Relaxed surfaces of La3CuO (Cmcm)

Miller indices refer to the conventional cell with roughly a = 3.8 Å, b = 12.7 Å, c = 10.0 Å. A slab's termination, or an adsorbate's site, needn't be the most stable one. Unless it was free, the lattice is the bulk crystal's, which may come from another functional.

A (010) slab with CH3 added as an adsorbate (CCu8H3La24O8, net moment 0.9 μB), relaxed in r2SCAN with the first 22 atoms held:
44
Lattice="7.7351 0 0 0 9.9274 0 0 0 28.3294" pbc="T T F"
O 0 5.369 7.072
O 3.868 5.369 7.072
La 0 7.579 7.634
La 3.868 7.579 7.634
La 1.934 4.347 7.725
La 5.801 4.347 7.725
La 1.934 0.825 8.6
La 5.801 0.825 8.6
Cu 0 2.63 9.785
Cu 3.868 2.63 9.785
Cu 1.934 7.329 9.775
Cu 5.801 7.329 9.775
La 0 5.327 11.187
La 3.868 5.327 11.187
La 0 9.175 11.279
La 3.868 9.175 11.279
La 1.934 2.237 12.146
La 5.801 2.237 12.146
O 1.934 4.77 12.723
O 5.801 4.77 12.723
O 1.934 9.733 13.106
O 5.801 9.733 13.106
La 1.928 7.201 13.691
La 5.796 7.199 13.678
La 3.863 4.214 14.543
La 7.729 4.215 14.544
La 3.872 0.362 14.645
La 7.73 0.362 14.646
Cu 1.929 2.361 16.02
Cu 5.796 2.364 16.045
Cu 0.014 7.59 16.048
Cu 3.843 7.591 16.048
La 5.795 5.797 17.16
La 1.929 5.763 17.33
La 1.929 9.319 18.078
La 5.795 9.317 18.109
La 0.056 2.634 18.232
La 3.799 2.636 18.233
O 3.86 0.418 18.753
O 7.732 0.416 18.752
C 1.914 4.184 19.681
H 1.038 4.817 19.923
H 2.776 4.821 19.957
H 1.9 3.404 20.465
